Relaxed surfaces of ReB3 (P-6m2)

Miller indices refer to the conventional cell with roughly a = 2.9 Å, c = 13.7 Å. A slab's termination, or an adsorbate's site, needn't be the most stable one. Unless it was free, the lattice is the bulk crystal's, which may come from another functional.

A (10-10) slab (45 B and 15 Re atoms), relaxed in r2SCAN with the first 24 atoms held:
60
Lattice="2.9184 0 0 0 13.6728 0 0 0 25.4722" pbc="T T F"
B 0 1.491 10.63
Re 0 3.716 10.63
B 0 5.965 10.63
B 0 7.708 10.63
Re 0 9.957 10.63
B 0 12.182 10.63
Re 0 0 12.315
B 0 2.214 12.315
B 0 5.147 12.315
B 0 6.836 12.315
B 0 8.526 12.315
B 0 11.458 12.315
B 1.459 1.491 13.157
Re 1.459 3.716 13.157
B 1.459 5.965 13.157
B 1.459 7.708 13.157
Re 1.459 9.957 13.157
B 1.459 12.182 13.157
Re 1.459 0 14.842
B 1.459 2.214 14.842
B 1.459 5.147 14.842
B 1.459 6.836 14.842
B 1.459 8.526 14.842
B 1.459 11.458 14.842
B 0 5.203 7.296
B 0 6.836 7.278
B 0 8.469 7.296
Re 0 0 7.418
B 0 2.208 7.413
B 0 11.465 7.413
B 1.459 1.511 8.022
B 1.459 12.161 8.022
Re 1.459 3.739 8.103
B 1.459 5.972 8.066
B 1.459 7.701 8.066
Re 1.459 9.934 8.103
Re 1.459 0 9.787
B 1.459 2.217 9.786
B 1.459 5.172 9.786
B 1.459 6.836 9.811
B 1.459 8.501 9.786
B 1.459 11.456 9.786
B 0 1.509 15.684
Re 0 3.722 15.704
B 0 5.973 15.684
B 0 7.7 15.684
Re 0 9.951 15.704
B 0 12.164 15.684
B 0 6.836 17.326
Re 0 0 17.353
B 0 2.218 17.445
B 0 11.455 17.445
B 0 5.185 17.466
B 0 8.488 17.466
B 1.459 1.538 18.075
Re 1.459 3.712 18.078
Re 1.459 9.961 18.078
B 1.459 12.135 18.075
B 1.459 6.003 18.212
B 1.459 7.67 18.212

A (10-11) slab (45 B and 15 Re atoms), relaxed in r2SCAN with the first 22 atoms held:
60
Lattice="2.9184 0 0 1.4592 13.9044 0 0 0 27.3095" pbc="T T F"
B 2.918 4.142 11.616
B 1.459 0.394 11.78
B 2.918 5.804 11.924
Re 1.459 2.582 12.185
B 2.918 7.465 12.231
B 1.459 4.794 12.594
B 2.918 10.349 12.764
B 1.459 6.508 12.91
Re 2.918 12.526 13.166
Re 1.459 8.719 13.319
B 1.459 0.799 13.569
B 1.459 10.907 13.724
B 1.459 3.683 14.102
B 1.459 13.839 14.266
B 1.459 5.344 14.409
Re 2.918 2.123 14.67
B 1.459 7.006 14.716
B 2.918 4.334 15.079
B 1.459 9.889 15.249
B 2.918 6.048 15.396
Re 1.459 12.067 15.652
Re 2.918 8.259 15.804
B 2.919 8.126 7.64
B 2.919 11.214 7.926
B 1.46 7.404 7.99
Re 2.919 13.428 8.344
Re 1.46 9.619 8.403
B 1.46 11.81 8.604
B 1.459 1.663 8.744
B 2.919 0.873 9.243
B 1.459 4.583 9.175
B 1.459 6.238 9.351
Re 2.918 3.052 9.706
B 1.46 7.86 9.761
B 2.919 5.257 10.002
B 1.46 10.808 10.27
B 2.919 6.936 10.441
Re 1.459 12.99 10.681
Re 2.919 9.174 10.836
B 2.919 1.252 11.086
B 2.919 11.356 11.229
B 2.919 0.345 16.046
B 2.918 10.434 16.198
B 2.919 3.248 16.604
B 2.919 13.394 16.746
B 2.918 4.896 16.857
Re 1.46 1.653 17.147
B 2.919 6.506 17.293
B 1.459 3.903 17.541
B 2.919 9.44 17.778
B 1.46 5.611 17.974
Re 2.919 11.626 18.117
Re 1.46 7.881 18.162
B 1.46 9.98 18.556
B 2.919 13.803 18.615
B 1.46 13.001 19.068
B 1.46 2.842 19.214
B 1.46 4.493 19.282
Re 2.919 1.271 19.484
B 2.919 3.579 19.742

A (0001) slab (18 B and 6 Re atoms), relaxed in r2SCAN:
24
Lattice="2.9184 0 0 0 5.0548 0 0 0 28.1928" pbc="T T F"
B 0 0.141 7.389
B 0 1.637 8.145
B 1.459 4.25 8.104
B 1.459 2.543 8.752
B 0 5.008 8.984
Re 0 1.718 10.358
Re 1.459 4.15 10.384
B 1.459 2.504 11.883
B 0 5.049 11.86
B 0 1.665 12.585
B 1.459 4.204 12.592
Re 1.459 2.513 14.095
Re 0 5.04 14.097
B 0 1.677 15.6
B 1.459 4.192 15.607
B 1.459 2.522 16.333
B 0 5.031 16.31
Re 0 1.623 17.808
Re 1.459 4.245 17.835
B 1.459 2.481 19.209
B 0 0.015 19.441
B 1.459 4.164 20.048
B 0 1.723 20.088
B 1.459 2.668 20.804

A (20-21) slab (81 B and 27 Re atoms), relaxed in r2SCAN with the first 42 atoms held:
108
Lattice="2.9184 0 0 1.4592 27.4621 0 0 0 26.4483" pbc="T T F"
B 1.459 21.872 11.035
B 2.918 14.789 11.226
B 1.459 24.792 11.305
Re 2.918 17.005 11.431
Re 1.459 26.997 11.509
B 2.918 19.244 11.638
B 2.918 1.74 11.713
B 2.918 20.98 11.799
B 2.918 4.66 11.982
Re 2.918 23.219 12.006
B 2.918 6.342 12.138
B 2.918 25.435 12.21
B 2.918 8.024 12.293
B 1.459 0.941 12.485
B 2.918 10.945 12.563
Re 1.459 3.158 12.69
Re 2.918 13.15 12.767
B 1.459 5.397 12.897
B 2.918 15.354 12.971
B 1.459 7.132 13.057
B 2.918 18.275 13.241
Re 1.459 9.372 13.264
B 2.918 19.957 13.396
B 1.459 11.588 13.469
B 2.918 21.639 13.552
B 1.459 14.556 13.743
B 2.918 24.559 13.822
Re 1.459 16.772 13.948
Re 2.918 26.764 14.025
B 1.459 1.507 14.229
B 1.459 19.012 14.155
B 1.459 20.747 14.315
B 1.459 4.427 14.499
Re 1.459 22.986 14.522
B 1.459 6.11 14.655
B 1.459 25.203 14.727
B 1.459 7.792 14.81
B 2.918 0.709 15.002
B 1.459 10.712 15.08
Re 2.918 2.925 15.206
Re 1.459 12.917 15.284
B 2.918 5.164 15.413
B 2.918 8.277 7.662
B 2.918 11.382 7.664
Re 2.918 13.621 7.886
B 1.459 7.588 8.074
B 2.918 15.802 8.094
Re 1.459 9.833 8.286
B 1.459 12.033 8.289
B 2.918 18.8 8.252
B 2.918 20.425 8.379
B 2.918 22.045 8.548
B 1.459 15.05 8.656
Re 1.459 17.265 8.918
B 2.918 25.02 8.946
B 1.459 19.494 9.093
Re 2.918 27.218 9.148
B 1.459 21.214 9.248
B 1.459 1.933 9.343
B 1.459 4.883 9.511
B 1.459 6.548 9.534
Re 1.459 23.432 9.481
B 1.459 25.656 9.611
B 1.459 8.201 9.796
B 2.918 1.199 9.898
B 1.459 11.181 10.039
Re 2.918 3.41 10.175
Re 1.459 13.396 10.248
B 2.918 5.631 10.276
B 1.459 15.593 10.454
B 2.918 7.34 10.558
B 1.459 18.54 10.728
Re 2.918 9.604 10.751
B 2.918 11.812 10.944
B 1.459 20.199 10.901
B 1.459 15.121 15.479
B 2.918 6.889 15.57
Re 2.918 9.134 15.8
B 1.459 18.064 15.773
B 1.459 19.729 15.875
B 2.918 11.332 15.986
B 1.459 21.371 16.16
B 2.918 14.33 16.257
B 1.459 24.341 16.392
Re 2.918 16.523 16.458
Re 1.459 26.542 16.528
B 2.918 18.799 16.647
B 2.918 1.275 16.814
B 2.918 20.539 16.922
Re 2.918 22.82 16.902
B 2.918 4.225 17.103
B 2.918 5.881 17.121
B 2.918 24.95 17.113
B 1.459 0.546 17.39
B 2.918 7.51 17.418
Re 1.459 2.705 17.58
B 2.918 10.465 17.662
Re 2.918 12.687 17.787
B 1.459 4.968 17.929
B 1.459 6.628 18.086
B 2.918 14.905 18.078
Re 1.459 8.921 18.165
B 2.918 19.542 18.327
B 1.459 11.074 18.367
B 2.918 17.892 18.413
B 1.459 14.147 18.601
Re 1.459 16.349 18.819
B 1.459 18.675 18.868

A (20-23) slab (81 B and 27 Re atoms), relaxed in r2SCAN with the first 43 atoms held:
108
Lattice="2.9184 0 0 1.4592 28.3773 0 0 0 26.8475" pbc="T T F"
B 2.918 3.609 11.228
B 2.918 10.839 11.484
B 1.459 20.378 11.507
Re 1.459 2.005 11.658
B 2.918 5.237 11.68
B 1.459 14.634 11.662
B 2.918 24.217 11.697
B 2.918 6.865 12.131
Re 1.459 22.545 12.107
B 1.459 4.172 12.259
B 2.918 13.712 12.281
Re 2.918 26.351 12.289
B 1.459 17.46 12.446
B 1.459 5.852 12.724
B 1.459 24.69 12.702
B 1.459 0.108 12.88
B 2.918 9.691 12.915
Re 2.918 15.856 12.876
B 1.459 19.088 12.897
Re 1.459 8.019 13.325
B 1.459 20.716 13.349
Re 2.918 11.825 13.506
B 2.918 18.023 13.476
B 1.459 27.563 13.499
B 1.459 2.934 13.664
B 1.459 10.164 13.92
B 2.918 19.703 13.942
Re 2.918 1.33 14.093
B 1.459 4.562 14.115
B 2.918 13.959 14.098
B 1.459 23.542 14.132
Re 2.918 21.87 14.543
B 1.459 6.19 14.567
B 2.918 3.497 14.694
B 1.459 13.036 14.716
Re 1.459 25.676 14.724
B 2.918 16.785 14.882
B 2.918 24.015 15.138
B 2.918 5.177 15.16
Re 1.459 15.181 15.311
B 2.918 18.413 15.333
B 1.459 27.81 15.316
B 1.459 9.016 15.35
B 2.918 7.94 7.62
B 1.459 7.182 7.891
B 2.918 10.976 8.185
Re 1.459 9.343 8.52
B 1.459 4.175 8.789
Re 2.918 13.149 8.785
B 1.459 21.798 8.823
B 1.459 11.513 8.903
B 1.459 5.888 9.093
B 2.918 21.037 9.11
Re 2.918 2.716 9.329
B 2.918 15.243 9.367
B 1.459 24.865 9.363
B 2.918 4.841 9.549
B 1.459 7.457 9.704
Re 2.918 23.206 9.719
B 1.459 14.417 9.799
Re 1.459 26.971 10.006
B 2.918 18.129 10.062
B 2.918 25.355 10.132
B 2.918 6.437 10.273
B 2.918 0.765 10.382
Re 1.459 16.55 10.443
B 2.918 19.76 10.363
B 1.459 10.371 10.479
Re 2.918 8.679 10.888
B 1.459 18.729 10.947
B 2.918 21.339 10.913
B 2.918 28.27 11.025
Re 1.459 12.512 11.07
Re 2.918 7.344 15.792
Re 1.459 11.16 15.94
B 1.459 17.364 15.909
B 2.918 19.992 15.865
B 2.918 26.902 15.932
B 2.918 2.284 16.12
B 2.918 9.479 16.348
Re 1.459 0.646 16.522
B 2.918 3.904 16.521
B 1.459 13.331 16.53
B 1.459 19.031 16.48
B 2.918 22.871 16.614
Re 1.459 21.284 16.862
B 1.459 2.855 17.11
B 2.918 5.472 17.102
B 2.918 12.433 17.122
Re 2.918 25.022 17.143
B 1.459 23.339 17.439
B 1.459 16.176 17.463
B 1.459 4.524 17.702
Re 2.918 14.581 17.666
B 1.459 17.815 17.703
B 2.918 27.147 17.832
B 2.918 8.381 17.894
Re 1.459 6.773 18.088
B 2.918 16.874 18.071
B 1.459 26.31 18.214
Re 2.918 10.538 18.312
B 1.459 1.654 18.682
B 1.459 8.855 18.681
Re 2.918 0.062 18.814
B 1.459 3.292 18.9
B 2.918 12.696 18.928
B 1.459 11.956 19.148
B 2.918 2.34 19.274
